Relaxed structures: I-42d CuGaS2(101) on P-4m2 AlInP2(100) [zincblende (110)]

3 cells of CuGaS2(101) on 4 of AlInP2(100), with [13-1] along [021]; the film is strained by +0.5% and −3.0% in the plane and +1.0% along its normal. The learned potential PET-MAD placed the film on the substrate, for up to three pairs of terminations. DFT then relaxed up to 6 Å on each side of the interface, with the rest of the substrate held and the rest of the film rigid, and the same atoms of each slab alone.

The strained slab of I-42d CuGaS2(101) alone (30 Cu, 30 Ga and 60 S atoms), relaxed in r2SCAN+rVV10:
120
Lattice="7.9992 5.688 0 -7.9992 5.688 0 0 0 36" pbc="T T F"
S -3.213 3.723 6.515
S 2.12 3.723 6.515
S -0.547 9.411 6.515
Cu -4.804 5.002 7.038
Cu 0.53 5.002 7.038
Cu 5.862 5.003 7.038
Cu 0.727 2.477 7.729
Cu -1.94 8.165 7.729
Cu 3.393 8.165 7.729
S -6.293 6.125 8.059
S -0.96 6.125 8.059
S 4.372 6.125 8.059
Ga -2.324 4.31 8.497
Ga 3.009 4.31 8.497
Ga 0.342 9.998 8.497
S -0.91 2.636 9.206
S -3.577 8.323 9.205
S 1.756 8.324 9.206
Ga -4.884 6.557 9.829
Ga 0.449 6.557 9.829
Ga 5.782 6.557 9.829
S -3.529 4.836 10.396
S 1.804 4.836 10.396
S -0.863 10.524 10.396
Cu 0.422 3.127 10.981
Cu -2.244 8.815 10.981
Cu 3.089 8.815 10.981
S 1.786 1.407 11.601
S -0.88 7.094 11.601
S 4.453 7.094 11.601
Cu -2.24 5.354 12.187
Cu 3.093 5.354 12.187
Cu 0.426 11.042 12.187
S -0.86 3.647 12.789
S 4.473 3.647 12.789
S 1.806 9.335 12.789
Ga -2.222 1.932 13.376
Ga -4.888 7.62 13.376
Ga 0.445 7.62 13.376
S -3.528 5.902 13.978
S 1.804 5.902 13.978
S 7.137 5.902 13.978
Ga -4.888 4.187 14.586
Ga 0.444 4.187 14.586
Ga 5.777 4.187 14.586
S 1.806 2.469 15.174
S -0.86 8.157 15.174
S 4.473 8.157 15.174
Cu 0.418 0.766 15.771
Cu -2.248 6.455 15.771
Cu 3.084 6.455 15.771
S -6.201 4.741 16.37
S -0.868 4.741 16.37
S 4.465 4.741 16.37
Cu -2.24 3.027 16.966
Cu 3.093 3.027 16.966
Cu 0.426 8.715 16.966
S -0.86 1.32 17.568
S -3.526 7.008 17.568
S 1.806 7.008 17.568
Ga -4.888 5.293 18.156
Ga 0.444 5.293 18.156
Ga 5.777 5.293 18.156
S -3.528 3.575 18.758
S 1.804 3.575 18.758
S -0.862 9.262 18.758
Ga 0.444 1.86 19.366
Ga -2.222 7.548 19.366
Ga 3.111 7.548 19.366
S -6.193 5.83 19.954
S -0.86 5.83 19.954
S 4.473 5.83 19.954
Cu -2.248 4.127 20.551
Cu 3.084 4.127 20.551
Cu 0.418 9.815 20.551
S -0.868 2.414 21.15
S -3.535 8.102 21.15
S 1.798 8.102 21.15
Cu -4.907 6.388 21.746
Cu 0.426 6.388 21.746
Cu 5.759 6.388 21.746
S -3.526 4.681 22.348
S 1.806 4.681 22.348
S -0.86 10.369 22.348
Ga 0.445 2.966 22.936
Ga -2.222 8.654 22.936
Ga 3.111 8.654 22.936
S -6.195 6.936 23.538
S -0.862 6.936 23.538
S 4.471 6.936 23.538
Ga -2.222 5.221 24.145
Ga 3.111 5.221 24.145
Ga 0.444 10.909 24.145
S -0.872 3.488 24.726
S 4.46 3.488 24.726
S 1.794 9.176 24.726
Cu -2.212 1.752 25.355
Cu -4.878 7.44 25.355
Cu 0.454 7.44 25.355
S -3.527 5.706 25.937
S 1.806 5.706 25.937
S 7.138 5.706 25.937
Cu -5.001 4.051 26.573
Cu 0.332 4.051 26.573
Cu 5.665 4.051 26.573
S 1.712 2.289 27.064
S -0.955 7.977 27.064
S 4.378 7.977 27.064
Ga 0.449 0.483 27.784
Ga -2.217 6.171 27.784
Ga 3.116 6.171 27.784
Ga -1.852 2.628 28.369
Ga 3.481 2.628 28.369
Ga 0.815 8.316 28.369
S -6.137 4.564 28.477
S -0.804 4.564 28.477
S 4.529 4.564 28.477
S -0.894 1.033 29.486
S -3.56 6.721 29.486
S 1.772 6.721 29.486

The interface (20 Al, 30 Cu, 30 Ga, 20 In, 40 P and 60 S atoms), relaxed in r2SCAN+rVV10:
200
Lattice="7.9992 5.688 0 -7.9992 5.688 0 0 0 56" pbc="T T F"
P -2.005 3.938 6.673
P 1.995 3.938 6.673
P -2.005 9.625 6.673
P 1.995 9.625 6.673
In -4.005 5.266 7.255
In -0.006 5.266 7.255
In 3.994 5.266 7.255
In -0.006 10.954 7.255
P 0 1.528 8.811
Al -1.999 2.82 8.762
Al 2.001 2.82 8.762
P -4 7.216 8.811
P 0 7.216 8.811
P 3.999 7.216 8.811
Al -1.999 8.508 8.762
Al 2.001 8.508 8.762
P -1.998 4.105 10.804
P 2.001 4.105 10.804
P -1.998 9.793 10.804
P 2.001 9.793 10.804
In -3.997 5.67 10.851
In 0.002 5.67 10.851
In 4.002 5.67 10.851
In 0.002 11.358 10.851
P 0 1.55 12.819
Al -2 2.844 12.819
Al 2 2.844 12.819
P -4 7.238 12.819
P 0 7.238 12.819
P 4 7.238 12.819
Al -2 8.532 12.819
Al 2 8.532 12.819
In 0 0 14.819
P -2 4.138 14.819
P 2 4.138 14.819
In -4 5.688 14.819
In 0 5.688 14.819
In 4 5.688 14.819
P -2 9.826 14.819
P 2 9.826 14.819
P 0 1.55 16.819
Al -2 2.844 16.819
Al 2 2.844 16.819
P -4 7.238 16.819
P 0 7.238 16.819
P 4 7.238 16.819
Al -2 8.532 16.819
Al 2 8.532 16.819
In 0 0 18.819
P -2 4.138 18.819
P 2 4.138 18.819
In -4 5.688 18.819
In 0 5.688 18.819
In 4 5.688 18.819
P -2 9.826 18.819
P 2 9.826 18.819
P 0.003 1.497 20.84
Al -1.991 2.811 20.778
Al 1.97 2.833 20.776
P -4.032 7.239 20.811
P 0 7.281 20.796
Al -2.017 8.528 20.813
P 4.007 7.228 20.855
Al 2.014 8.554 20.893
P -2.087 4.227 22.673
P 2.004 4.268 22.654
In -0.056 5.684 22.73
In 4.109 5.639 22.842
In -4.117 5.711 22.826
P -1.929 9.761 22.835
In 0.02 0.043 22.961
P 1.99 9.72 23.051
Al -2.007 2.924 24.595
Al 1.809 2.991 24.585
P -4.185 7.41 24.718
P -0.087 7.093 24.842
P -0.033 1.67 24.861
Al -2.016 8.535 24.897
P 4.237 7.061 24.956
Al 2.091 8.179 24.976
S -3.135 4.396 26.325
S -1.103 10.187 26.29
S 2.003 4.479 26.388
Ga -4.428 6.285 26.742
Ga 0.449 6.123 26.872
Ga 5.522 6.314 26.875
S 1.821 8.023 27.409
S -0.942 2.127 27.723
S -3.285 7.953 27.772
Ga 0.414 9.746 27.999
Ga 3.227 3.876 28.228
Ga -2.101 3.919 28.275
S -6.047 5.721 28.39
S -0.725 5.694 28.76
S 4.407 5.734 28.778
Cu 0.605 1.63 29.318
Cu 3.128 7.542 29.256
Cu -1.999 7.428 29.521
S -0.745 9.26 29.913
S 1.84 3.423 29.965
S -3.539 3.561 29.984
Cu -4.99 5.305 30.394
Cu 5.808 5.244 30.492
Cu 0.569 5.205 30.556
S -0.787 1.242 31.123
S -3.478 6.904 31.145
S 1.881 6.964 31.099
Ga -2.15 2.982 31.705
Ga 3.204 2.971 31.728
Ga 0.531 8.684 31.713
S -6.121 4.715 32.311
S -0.788 4.715 32.311
S 4.544 4.715 32.311
Ga 0.518 0.742 32.919
Ga -2.148 6.43 32.919
Ga 3.184 6.43 32.919
S -3.453 2.46 33.507
S 1.88 2.46 33.507
S -0.787 8.148 33.507
Cu -4.841 4.162 34.103
Cu 0.492 4.162 34.103
Cu 5.824 4.162 34.103
S -3.461 5.875 34.703
S 1.872 5.875 34.703
S 7.205 5.876 34.703
Cu -2.167 1.901 35.299
Cu -4.833 7.59 35.299
Cu 0.5 7.59 35.299
S -0.787 3.609 35.901
S 4.546 3.609 35.901
S 1.88 9.297 35.901
Ga -7.481 5.324 36.489
Ga -2.148 5.324 36.489
Ga 3.184 5.324 36.489
S 1.878 1.354 37.09
S -0.789 7.042 37.09
S 4.544 7.042 37.09
Ga 0.518 3.069 37.698
Ga -2.149 8.757 37.698
Ga 3.184 8.757 37.698
S -3.453 4.787 38.286
S 1.88 4.787 38.286
S -0.787 10.475 38.286
Cu -4.841 6.489 38.883
Cu 0.492 6.489 38.883
Cu 5.824 6.489 38.883
S -0.795 2.515 39.482
S -3.461 8.203 39.482
S 1.872 8.203 39.482
Cu -2.167 4.229 40.079
Cu 3.166 4.229 40.079
Cu 0.5 9.916 40.079
S -6.119 5.936 40.681
S -0.787 5.936 40.681
S 4.546 5.936 40.681
Ga 0.518 1.963 41.268
Ga -2.148 7.651 41.268
Ga 3.184 7.651 41.268
S -3.455 3.681 41.87
S 1.878 3.681 41.87
S -0.788 9.369 41.87
Ga -4.815 5.396 42.478
Ga 0.518 5.396 42.478
Ga 5.851 5.396 42.478
S -0.787 1.426 43.066
S -3.453 7.114 43.066
S 1.88 7.114 43.066
Cu -2.175 3.128 43.663
Cu 3.158 3.128 43.663
Cu 0.491 8.816 43.663
S -6.128 4.842 44.262
S -0.795 4.842 44.262
S 4.538 4.842 44.262
Cu 0.504 0.875 44.862
Cu -2.162 6.563 44.862
Cu 3.17 6.563 44.862
S -3.447 2.585 45.461
S 1.886 2.585 45.461
S -0.78 8.273 45.461
Ga -4.794 4.309 46.033
Ga 0.539 4.309 46.033
Ga 5.872 4.309 46.033
S -3.491 6.075 46.641
S 1.842 6.075 46.641
S 7.175 6.075 46.641
Ga -2.23 2.063 47.362
Ga -4.896 7.751 47.362
Ga 0.437 7.751 47.362
S -0.886 3.897 47.784
S 4.446 3.897 47.784
S 1.78 9.585 47.784
Cu -7.175 5.939 48.123
Cu -1.842 5.939 48.123
Cu 3.491 5.939 48.123
Cu 0.613 2.766 48.777
Cu -2.053 8.454 48.777
Cu 3.28 8.454 48.777
S -5.795 7.189 49.342
S -0.462 7.189 49.342
S 4.871 7.189 49.342

The strained slab of I-42d CuGaS2(101) alone (30 Cu, 30 Ga and 60 S atoms), relaxed in r2SCAN+rVV10:
120
Lattice="7.9992 5.688 0 -7.9992 5.688 0 0 0 36" pbc="T T F"
S -3.496 4.506 6.511
S 1.835 4.506 6.511
S -0.832 10.193 6.512
S -0.741 2.348 7.519
S -3.407 8.037 7.52
S 1.925 8.036 7.519
Ga -4.455 6.101 7.63
Ga 0.877 6.1 7.63
Ga 6.21 6.101 7.629
Ga -2.154 3.954 8.214
Ga 3.178 3.954 8.214
Ga 0.511 9.642 8.214
S -6.227 5.763 8.934
S -0.893 5.761 8.934
S 4.439 5.761 8.933
Cu 0.392 1.835 9.425
Cu -2.274 7.523 9.425
Cu 3.058 7.522 9.425
S -3.466 3.489 10.06
S 1.867 3.489 10.061
S -0.799 9.176 10.061
Cu -4.813 5.227 10.639
Cu 0.519 5.226 10.638
Cu 5.852 5.226 10.638
S -0.809 1.273 11.274
S -3.475 6.961 11.274
S 1.857 6.961 11.274
Ga -2.163 3.003 11.853
Ga 3.171 3.003 11.853
Ga 0.504 8.691 11.853
S -6.131 4.723 12.457
S -0.798 4.723 12.457
S 4.534 4.723 12.457
Ga 0.508 0.75 13.065
Ga -2.159 6.438 13.065
Ga 3.174 6.438 13.065
S -3.463 2.468 13.653
S 1.87 2.468 13.653
S -0.797 8.156 13.653
Cu -4.851 4.17 14.25
Cu 0.481 4.17 14.25
Cu 5.814 4.17 14.25
S -3.471 5.884 14.849
S 1.862 5.884 14.849
S 7.194 5.884 14.849
Cu -2.177 1.91 15.446
Cu -4.843 7.598 15.446
Cu 0.49 7.598 15.446
S -0.797 3.617 16.047
S 4.536 3.617 16.047
S 1.87 9.305 16.047
Ga -7.491 5.332 16.635
Ga -2.158 5.332 16.635
Ga 3.174 5.332 16.635
S 1.868 1.362 17.237
S -0.799 7.05 17.237
S 4.534 7.05 17.237
Ga 0.508 3.077 17.845
Ga -2.158 8.765 17.845
Ga 3.174 8.765 17.845
S -3.463 4.795 18.433
S 1.87 4.795 18.433
S -0.797 10.483 18.433
Cu -4.851 6.497 19.03
Cu 0.482 6.497 19.03
Cu 5.814 6.497 19.03
S -0.805 2.523 19.629
S -3.471 8.211 19.629
S 1.862 8.211 19.629
Cu -2.177 4.237 20.225
Cu 3.156 4.237 20.225
Cu 0.49 9.925 20.225
S -6.129 5.944 20.827
S -0.797 5.944 20.827
S 4.536 5.944 20.827
Ga 0.508 1.971 21.415
Ga -2.158 7.659 21.415
Ga 3.174 7.659 21.415
S -3.465 3.689 22.017
S 1.868 3.689 22.017
S -0.799 9.377 22.017
Ga -4.825 5.404 22.625
Ga 0.508 5.404 22.625
Ga 5.841 5.404 22.625
S -0.797 1.434 23.213
S -3.463 7.122 23.213
S 1.87 7.122 23.213
Cu -2.185 3.136 23.809
Cu 3.148 3.136 23.809
Cu 0.481 8.824 23.809
S -6.138 4.85 24.409
S -0.805 4.85 24.409
S 4.528 4.85 24.409
Cu 0.494 0.883 25.008
Cu -2.172 6.571 25.008
Cu 3.16 6.571 25.008
S -3.457 2.594 25.608
S 1.876 2.594 25.608
S -0.79 8.281 25.608
Ga -4.804 4.317 26.18
Ga 0.529 4.317 26.18
Ga 5.862 4.317 26.18
S -3.501 6.084 26.787
S 1.832 6.084 26.787
S 7.165 6.084 26.787
Ga -2.24 2.071 27.509
Ga -4.906 7.759 27.509
Ga 0.427 7.759 27.509
S -0.896 3.905 27.93
S 4.436 3.905 27.93
S 1.77 9.593 27.93
Cu -7.185 5.947 28.269
Cu -1.852 5.947 28.269
Cu 3.481 5.947 28.269
Cu 0.603 2.775 28.923
Cu -2.063 8.463 28.923
Cu 3.27 8.463 28.923
S -5.805 7.197 29.489
S -0.472 7.197 29.489
S 4.861 7.197 29.489

The interface (20 Al, 30 Cu, 30 Ga, 20 In, 40 P and 60 S atoms), relaxed in r2SCAN+rVV10:
200
Lattice="7.9992 5.688 0 -7.9992 5.688 0 0 0 56" pbc="T T F"
P -0.003 1.447 6.568
P -4.002 7.135 6.568
P -0.003 7.135 6.568
P 3.997 7.135 6.568
Al -2.002 2.474 7.242
Al 1.998 2.474 7.242
Al -2.002 8.162 7.242
Al 1.998 8.162 7.242
In 0.002 0.021 8.693
In -3.998 5.709 8.693
In 0.002 5.709 8.693
In 4.001 5.709 8.693
P -2 4.163 8.86
P 2 4.163 8.86
P -2 9.851 8.86
P 2 9.851 8.86
P 0.001 1.526 10.779
Al -1.998 2.829 10.837
Al 2.001 2.829 10.837
P -3.999 7.214 10.779
P 0.001 7.214 10.779
P 4.001 7.214 10.779
Al -1.998 8.517 10.837
Al 2.001 8.517 10.837
In 0 0 12.809
P -2 4.138 12.809
P 2 4.138 12.809
In -4 5.688 12.809
In 0 5.688 12.809
In 4 5.688 12.809
P -2 9.826 12.809
P 2 9.826 12.809
P 0 1.55 14.808
Al -2 2.844 14.808
Al 2 2.844 14.808
P -4 7.238 14.808
P 0 7.238 14.808
P 4 7.238 14.808
Al -2 8.532 14.808
Al 2 8.532 14.808
In 0 0 16.808
P -2 4.138 16.808
P 2 4.138 16.808
In -4 5.688 16.808
In 0 5.688 16.808
In 4 5.688 16.808
P -2 9.826 16.808
P 2 9.826 16.808
P 0 1.55 18.808
Al -2 2.844 18.808
Al 2 2.844 18.808
P -4 7.238 18.808
P 0 7.238 18.808
P 4 7.238 18.808
Al -2 8.532 18.808
Al 2 8.532 18.808
P -2.003 4.198 20.738
P 1.981 4.114 20.834
In 3.984 5.637 20.767
P -2.008 9.79 20.849
P 2.028 9.84 20.773
In 0.002 11.322 20.752
In 0.011 5.727 20.852
In -4.002 5.757 20.864
Al -1.988 2.769 22.605
P 0.023 1.529 22.707
P 3.99 7.235 22.711
Al 2.026 8.538 22.75
Al 1.959 2.878 22.896
P -0.019 7.3 22.887
P -3.991 7.275 22.957
Al -2.002 8.608 22.952
P -1.919 3.834 24.628
In -3.863 5.375 24.633
In 0.129 11.283 24.585
In -0.083 5.514 24.668
In 3.942 5.66 24.652
P 2.045 9.737 24.753
P 1.965 4.106 24.905
P 5.986 4.258 24.968
Cu -1.16 2.691 26.33
Cu 1.922 8.42 26.479
S -1.977 6.569 26.648
Cu -2.898 8.628 26.558
S 0.186 1.023 26.861
S 3.116 6.627 26.873
Cu 1.759 4.725 27.168
Cu -1.154 10.458 27.196
Cu -3.297 5.148 27.698
S 3.25 3.091 27.935
S 0.362 8.877 28.021
S -2.325 3.183 28.184
Ga 1.717 1.459 28.465
Ga -0.879 7.052 28.583
Ga 4.38 7.07 28.663
S 0.508 5.287 29.044
S -4.968 5.399 29.119
S 5.764 5.338 29.163
Ga -0.862 3.641 29.841
Ga 4.445 3.598 29.805
Ga 1.73 9.325 29.785
S 0.493 1.914 30.363
S -2.187 7.556 30.389
S 3.06 7.602 30.435
Cu 1.705 5.836 30.913
Cu -3.626 5.869 30.911
Cu 7.081 5.899 30.929
S -2.218 4.181 31.585
S 3.12 4.159 31.569
S 0.438 9.871 31.579
Cu 1.761 2.431 32.159
Cu -0.906 8.119 32.159
Cu 4.427 8.119 32.159
S -4.859 6.412 32.761
S 0.474 6.412 32.761
S 5.807 6.412 32.761
Ga -6.221 4.697 33.349
Ga -0.888 4.697 33.349
Ga 4.445 4.697 33.349
S 0.472 2.978 33.95
S -2.194 8.666 33.95
S 3.139 8.666 33.95
Ga -0.888 1.264 34.558
Ga -3.554 6.952 34.558
Ga 1.779 6.952 34.558
S -2.192 5.233 35.147
S 3.14 5.233 35.147
S 0.474 10.921 35.147
Cu -3.581 3.531 35.743
Cu 1.752 3.531 35.743
Cu -0.914 9.219 35.743
S -2.2 1.818 36.343
S -4.867 7.506 36.343
S 0.466 7.506 36.343
Cu -6.239 5.792 36.939
Cu -0.906 5.792 36.939
Cu 4.427 5.792 36.939
S -4.859 4.085 37.541
S 0.474 4.085 37.541
S -2.192 9.773 37.541
Ga -0.888 2.369 38.128
Ga -3.554 8.057 38.128
Ga 1.779 8.057 38.128
S 0.472 0.651 38.73
S -2.194 6.339 38.73
S 3.139 6.339 38.73
Ga -3.554 4.625 39.338
Ga 1.779 4.625 39.338
Ga -0.888 10.312 39.338
S -2.192 2.906 39.926
S 3.14 2.906 39.926
S 0.474 8.594 39.926
Cu -6.247 6.892 40.523
Cu -0.914 6.892 40.523
Cu 4.419 6.892 40.523
S -4.867 5.179 41.122
S 0.466 5.179 41.122
S 5.799 5.179 41.122
Cu -0.906 3.465 41.719
Cu 4.427 3.465 41.719
Cu 1.761 9.153 41.719
S 0.474 1.758 42.321
S -2.192 7.446 42.321
S 3.141 7.446 42.321
Ga -3.554 5.73 42.908
Ga 1.779 5.73 42.908
Ga 7.112 5.73 42.908
S -2.194 4.012 43.51
S 3.139 4.012 43.51
S 0.472 9.7 43.51
Ga 1.779 2.297 44.118
Ga -0.888 7.985 44.118
Ga 4.445 7.986 44.118
S -4.871 6.253 44.699
S 0.462 6.253 44.699
S 5.795 6.253 44.699
Cu -6.211 4.517 45.328
Cu -0.878 4.517 45.328
Cu 4.455 4.517 45.328
S 0.474 2.782 45.909
S -2.193 8.47 45.909
S 3.14 8.47 45.909
Cu -1 1.128 46.546
Cu -3.667 6.816 46.546
Cu 1.666 6.816 46.546
S -2.287 5.054 47.036
S 3.046 5.054 47.036
S 0.38 10.742 47.036
Ga -3.549 3.248 47.756
Ga 1.784 3.248 47.756
Ga -0.883 8.936 47.756
Ga -5.85 5.393 48.341
Ga -0.517 5.393 48.341
Ga 4.815 5.393 48.341
S -2.136 1.641 48.45
S -4.802 7.329 48.45
S 0.531 7.329 48.45
S -4.892 3.798 49.458
S 0.44 3.798 49.458
S -2.226 9.486 49.458
